Relaxed structures from a DFT study of these cases:
- interstitial Li in LiAl (Fd-3m)
- interstitial Al in LiAl (Fd-3m)
- Li on Al's site in LiAl (Fd-3m)
- Al on Li's site in LiAl (Fd-3m)
- Li vacancy in LiAl (Fd-3m)
- Al vacancy in LiAl (Fd-3m)

They can include metastable forms and reference structures, such as a clean host or a free molecule. Learned potentials proposed many of the starting structures, and made any amorphous part.

A periodic cell (Al55Li53), relaxed in r2SCAN:
108
Lattice="0 9.5155 9.5155 9.5155 0 9.5155 9.5155 9.5155 0" pbc="T T T"
Al -0.001 -0.001 -0.001
Al 3.177 3.177 0
Al 6.339 6.339 -0.001
Al 1.582 1.582 1.581
Al 4.757 4.758 1.598
Al 7.93 7.93 1.584
Al 3.177 0.002 3.176
Al 0.002 3.177 3.176
Li 3.154 3.153 3.151
Al 6.337 3.18 3.179
Al 3.18 6.338 3.178
Al 9.516 6.339 3.176
Li 6.353 6.354 3.163
Al 6.339 9.516 3.176
Li 9.514 9.514 3.174
Al 4.757 1.602 4.757
Al 1.602 4.758 4.756
Al 4.751 4.752 4.756
Al 7.92 4.758 4.757
Al 4.757 7.92 4.757
Li 7.925 7.925 4.766
Al 11.102 7.931 4.758
Al 7.931 11.102 4.758
Li 11.104 11.104 4.766
Al 6.338 0.001 6.337
Al 3.177 3.178 6.338
Al 9.515 3.177 6.339
Al 0.001 6.339 6.337
Al 6.333 6.333 6.332
Li 9.515 6.341 6.339
Al 12.685 6.347 6.345
Al 3.177 9.516 6.339
Li 6.34 9.515 6.338
Al 9.515 9.515 6.346
Li 12.692 9.519 6.339
Al 6.346 12.685 6.345
Li 9.519 12.693 6.339
Li 6.358 3.16 6.356
Li 3.159 6.358 6.357
Al 7.931 1.584 7.931
Al 4.758 4.758 7.917
Li 7.925 4.769 7.924
Al 11.101 4.759 7.93
Al 1.584 7.932 7.931
Li 4.769 7.926 7.924
Al 7.93 7.93 7.929
Li 11.099 7.933 7.932
Al 14.272 7.931 7.929
Al 4.759 11.101 7.93
Li 7.933 11.099 7.932
Al 11.099 11.099 7.932
Li 14.266 11.105 7.926
Al 7.931 14.273 7.929
Li 11.104 14.266 7.927
Al 6.339 3.177 9.514
Li 9.515 3.176 9.514
Al 3.178 6.34 9.514
Li 6.34 6.34 9.514
Al 9.515 6.348 9.514
Li 12.693 6.34 9.517
Li 3.175 9.515 9.514
Al 6.348 9.515 9.514
Li 9.514 9.514 9.514
Al 12.685 9.516 9.515
Li 15.857 9.515 9.515
Li 6.341 12.693 9.517
Al 9.515 12.685 9.515
Li 12.691 12.691 9.513
Li 9.515 15.857 9.516
Al 7.931 4.76 11.101
Li 11.105 4.768 11.104
Al 4.759 7.931 11.1
Li 7.933 7.933 11.099
Al 11.099 7.932 11.099
Li 14.266 7.926 11.105
Li 4.768 11.105 11.103
Al 7.931 11.1 11.099
Li 11.098 11.098 11.097
Al 14.273 11.101 11.1
Li 17.447 11.101 11.1
Li 7.926 14.267 11.106
Al 11.101 14.273 11.1
Li 14.273 14.273 11.112
Li 11.101 17.447 11.1
Al 6.346 6.346 12.684
Li 9.519 6.34 12.692
Li 6.34 9.519 12.692
Al 9.516 9.516 12.684
Li 12.691 9.514 12.689
Li 9.515 12.692 12.69
Al 12.685 12.685 12.684
Li 15.863 12.684 12.683
Li 12.684 15.863 12.683
Al 7.93 7.931 14.271
Li 11.107 7.927 14.264
Li 7.927 11.106 14.264
Al 11.101 11.101 14.272
Li 14.273 11.113 14.272
Li 11.112 14.273 14.273
Al 14.273 14.273 14.272
Li 17.434 14.273 14.272
Li 14.273 17.434 14.272
Li 9.516 9.515 15.856
Li 12.684 12.684 15.862
Li 15.862 15.863 15.861
Li 11.1 11.101 17.446
Li 14.273 14.273 17.433
Li 17.445 17.445 17.444

A periodic cell (Al53Li55), relaxed in r2SCAN:
108
Lattice="0 9.5155 9.5155 9.5155 0 9.5155 9.5155 9.5155 0" pbc="T T T"
Al 6.344 6.344 0.01
Li 1.587 1.586 1.585
Al 4.749 4.748 1.58
Al 7.94 7.94 1.58
Li 3.108 3.107 3.107
Li 9.581 9.58 3.107
Al -0.001 3.173 3.172
Al 3.172 6.344 3.172
Li 6.344 6.343 3.159
Al 9.516 6.343 3.171
Al 6.344 9.516 3.171
Al 4.749 1.58 4.748
Al 1.581 4.747 4.747
Li 4.742 4.74 4.74
Li 7.947 7.947 4.74
Al 11.108 7.939 4.748
Al 7.94 11.107 4.748
Al 7.93 4.758 4.758
Al 4.759 7.929 4.758
Li 11.102 11.102 4.76
Al 6.345 0.01 6.343
Al 3.172 3.172 6.343
Li 6.345 3.159 6.343
Al 9.516 3.172 6.344
Al 0.011 6.343 6.343
Li 3.16 6.343 6.343
Al 6.345 6.343 6.343
Li 9.528 6.343 6.344
Al 12.678 6.344 6.343
Al 3.172 9.515 6.343
Li 6.344 9.528 6.343
Al 9.516 9.516 6.344
Li 12.696 9.508 6.332
Al 6.344 12.677 6.343
Li 9.508 12.695 6.333
Al 7.94 1.58 7.939
Li 7.947 4.741 7.947
Al 11.108 4.748 7.939
Al 4.759 4.758 7.929
Al 1.581 7.939 7.939
Li 4.742 7.946 7.945
Al 7.93 7.929 7.929
Li 11.103 7.93 7.929
Al 14.275 7.929 7.928
Al 4.749 11.107 7.939
Li 7.93 11.102 7.929
Al 11.102 11.101 7.927
Li 14.274 11.101 7.929
Al 7.929 14.274 7.928
Li 11.102 14.273 7.929
Al 6.344 3.172 9.515
Al 3.173 6.344 9.515
Li 6.344 6.344 9.528
Al 9.516 6.344 9.515
Li 12.696 6.333 9.507
Al -0.001 9.514 9.513
Al 6.344 9.516 9.515
Li 9.518 9.517 9.517
Al 12.685 9.518 9.518
Li 15.87 9.507 9.507
Al 3.174 12.689 9.513
Li 6.333 12.695 9.507
Al 9.519 12.685 9.518
Li 12.687 12.686 9.517
Li 9.508 15.87 9.507
Li 9.581 3.107 9.579
Li 3.109 9.579 9.579
Al 7.94 4.748 11.107
Li 11.102 4.76 11.101
Al 4.749 7.939 11.107
Li 7.93 7.93 11.102
Al 11.102 7.928 11.101
Li 14.274 7.93 11.101
Li 4.761 11.101 11.101
Al 7.929 11.101 11.101
Li 11.102 11.101 11.101
Al 14.276 11.101 11.101
Li 17.444 11.101 11.1
Li 7.931 14.274 11.1
Al 11.102 14.275 11.101
Li 14.274 14.273 11.102
Li 11.103 17.442 11.101
Al 6.345 6.344 12.677
Li 9.508 6.333 12.695
Al 3.174 9.514 12.689
Li 6.334 9.507 12.695
Al 9.519 9.518 12.684
Li 12.687 9.517 12.686
Al 6.345 12.687 12.687
Li 9.518 12.686 12.685
Al 12.685 12.685 12.684
Li 15.871 12.695 12.695
Li 12.696 15.87 12.696
Al 7.93 7.929 14.274
Li 11.101 7.929 14.273
Li 7.931 11.101 14.273
Al 11.102 11.101 14.275
Li 14.274 11.102 14.273
Li 11.103 14.273 14.273
Al 14.275 14.274 14.274
Li 17.449 14.27 14.27
Li 14.271 17.448 14.27
Li 9.508 9.507 15.87
Li 12.696 12.695 15.87
Li 15.86 15.859 15.858
Li 11.102 11.101 17.443
Li 14.271 14.271 17.448
Li 17.448 17.448 17.448

A periodic cell (Al55Li54), relaxed in r2SCAN:
109
Lattice="0 9.5155 9.5155 9.5155 0 9.5155 9.5155 9.5155 0" pbc="T T T"
Al 3.167 3.202 0.047
Al 9.465 9.476 0.048
Al 1.559 1.57 1.585
Al 4.697 4.797 1.704
Al 7.837 7.924 1.675
Li 7.076 5.493 2.436
Li 3.091 3.124 3.177
Li 9.512 9.528 3.182
Al 12.677 9.501 3.197
Al 9.511 12.682 3.179
Al 3.167 6.386 3.277
Li 5.937 6.864 3.575
Al 4.918 4.649 4.595
Al 4.787 1.611 4.725
Al 11.073 7.88 4.734
Al 1.554 4.763 4.759
Al 7.808 4.797 4.815
Li 7.987 7.884 4.751
Al 7.922 11.104 4.767
Li 11.117 11.086 4.798
Al 4.548 8.163 4.965
Al 3.233 3.224 6.28
Al 9.465 3.203 6.346
Li 3.24 6.233 6.272
Al 6.236 6.386 6.346
Li 12.765 9.431 6.263
Al 9.501 9.483 6.332
Li 9.548 12.641 6.343
Li 6.336 3.124 6.422
Li 9.513 6.317 6.361
Al 12.678 6.338 6.35
Li 6.38 9.53 6.372
Al 15.831 9.501 6.351
Al 6.339 12.677 6.352
Al 11.217 10.993 7.811
Al 11.083 4.75 7.945
Li 7.862 4.814 7.918
Al 7.915 7.914 7.931
Li 11.111 7.922 7.918
Li 4.689 7.95 7.932
Li 7.881 11.097 7.949
Li 14.23 11.086 7.911
Al 7.968 14.204 7.922
Li 11.133 14.32 7.895
Al 7.928 1.57 7.953
Al 4.753 4.763 7.958
Al 1.557 7.891 7.955
Al 14.294 7.88 7.956
Al 4.751 11.126 7.977
Al 9.716 12.499 9.313
Al 9.507 6.339 9.521
Li 12.667 6.317 9.515
Li 6.313 6.368 9.533
Li 3.128 9.507 9.51
Al 6.336 9.497 9.513
Li 9.57 9.491 9.458
Al 12.696 9.483 9.527
Li 15.846 9.528 9.516
Li 12.685 12.641 9.48
Al 15.849 12.682 9.517
Al 6.381 15.761 9.524
Al 12.681 15.846 9.543
Li 9.468 3.217 9.56
Li 6.248 12.735 9.595
Li 9.467 15.914 9.561
Li 8.341 13.862 10.687
Li 14.277 7.884 11.041
Al 8.007 11.056 11.021
Al 7.91 4.758 11.118
Al 4.743 7.934 11.119
Li 7.941 7.942 11.087
Al 11.097 7.914 11.113
Li 4.706 11.047 11.097
Li 11.079 11.097 11.147
Al 14.261 11.104 11.106
Li 17.406 11.095 11.138
Al 11.106 14.204 11.06
Li 14.264 14.242 11.096
Li 11.097 17.439 11.131
Li 11.111 4.814 11.166
Li 12.656 9.53 12.648
Al 6.444 12.566 12.584
Al 9.504 15.761 12.647
Li 9.495 6.368 12.715
Li 6.368 9.536 12.66
Al 9.515 9.497 12.693
Al 12.676 12.677 12.689
Li 15.832 12.669 12.712
Li 12.672 15.815 12.658
Al 15.858 15.845 12.686
Al 15.787 9.559 12.757
Li 9.433 12.735 12.78
Li 14.302 17.388 14.242
Al 7.909 7.934 14.285
Li 11.096 7.95 14.338
Li 7.931 11.047 14.322
Al 11.051 11.126 14.277
Li 14.206 11.118 14.338
Li 17.447 14.242 14.28
Li 11.127 14.26 14.296
Al 14.256 14.261 14.287
Li 9.518 9.507 15.9
Li 12.645 12.667 15.898
Li 15.886 15.815 15.871
Al 19 15.846 15.862
Al 12.557 9.635 15.987
Li 14.247 14.26 17.417
Li 17.413 17.439 17.447
Li 11 11.17 17.544

A periodic cell (Al54Li55), relaxed in r2SCAN:
109
Lattice="0 9.5155 9.5155 9.5155 0 9.5155 9.5155 9.5155 0" pbc="T T T"
Al 6.303 6.301 0.025
Li 1.297 1.296 1.296
Al 4.657 4.655 1.579
Al 7.907 7.905 1.589
Al 2.628 2.624 2.624
Li 6.29 6.288 3.082
Al 6.378 3.241 3.241
Al 9.515 6.341 3.178
Al 3.242 6.377 3.241
Al 6.343 9.513 3.178
Li 9.559 9.557 3.163
Li 3.967 3.967 3.967
Al 4.657 1.579 4.655
Al 1.58 4.656 4.656
Al 11.102 7.926 4.745
Li 7.952 7.95 4.704
Al 7.928 11.1 4.745
Al 7.952 4.815 4.816
Al 4.817 7.95 4.816
Li 11.151 11.149 4.852
Li 5.169 5.165 5.165
Al 6.303 0.025 6.301
Li 6.29 3.082 6.288
Al 9.515 3.178 6.341
Al 0.026 6.301 6.301
Li 3.084 6.288 6.288
Al 3.179 9.513 6.341
Al 9.548 9.547 6.339
Li 12.708 9.506 6.337
Li 9.507 12.706 6.337
Al 3.242 3.241 6.377
Li 9.53 6.388 6.388
Li 6.39 9.528 6.388
Al 6.535 6.533 6.533
Al 7.907 1.589 7.905
Al 11.102 4.745 7.926
Al 4.817 4.816 7.95
Al 1.59 7.905 7.905
Li 4.706 7.95 7.95
Li 11.109 7.943 7.943
Al 14.276 7.917 7.917
Al 4.747 11.1 7.926
Li 7.944 11.107 7.943
Al 11.139 11.138 7.919
Al 7.918 14.274 7.917
Li 7.952 4.704 7.951
Al 8.041 8.039 8.039
Li 14.275 11.082 7.954
Li 11.083 14.274 7.954
Al 6.343 3.178 9.513
Al 3.179 6.341 9.513
Al 9.548 6.339 9.547
Li 12.708 6.337 9.506
Li 6.39 6.388 9.528
Al 6.341 9.546 9.546
Al 12.684 9.518 9.518
Li 15.873 9.466 9.466
Li 6.338 12.707 9.506
Al 9.519 12.682 9.518
Li 12.723 12.722 9.507
Li 9.468 15.872 9.466
Li 9.559 3.163 9.557
Li 3.165 9.557 9.557
Li 9.59 9.589 9.589
Li 17.401 11.039 11.04
Li 11.041 17.399 11.039
Al 7.928 4.745 11.101
Li 11.151 4.851 11.149
Al 4.747 7.926 11.1
Li 7.944 7.943 11.107
Al 11.139 7.919 11.138
Li 14.275 7.954 11.082
Li 4.855 11.148 11.148
Al 7.92 11.138 11.138
Li 11.131 11.129 11.129
Al 14.276 11.09 11.09
Li 7.956 14.273 11.082
Al 11.092 14.274 11.09
Li 14.29 14.288 11.089
Al 19.008 12.624 12.624
Al 12.627 19.005 12.624
Li 9.507 6.337 12.706
Li 6.338 9.506 12.707
Al 9.519 9.518 12.682
Li 12.723 9.507 12.722
Li 9.509 12.722 12.722
Al 12.691 12.69 12.69
Li 15.852 12.669 12.669
Li 12.67 15.85 12.669
Al 15.855 15.853 12.682
Li 17.47 14.229 14.229
Li 14.231 17.468 14.229
Al 7.918 7.917 14.274
Li 11.083 7.954 14.273
Li 7.956 11.082 14.273
Al 11.092 11.09 14.274
Li 14.29 11.089 14.288
Li 11.091 14.288 14.288
Al 14.262 14.261 14.261
Li 15.815 15.813 15.813
Li 9.468 9.466 15.872
Li 12.67 12.669 15.851
Al 15.855 12.682 15.853
Al 12.684 15.853 15.853
Li 17.347 17.346 17.346
Li 11.041 11.039 17.399
Li 14.231 14.229 17.468
Al 18.886 18.884 18.884
Al 12.627 12.624 19.005
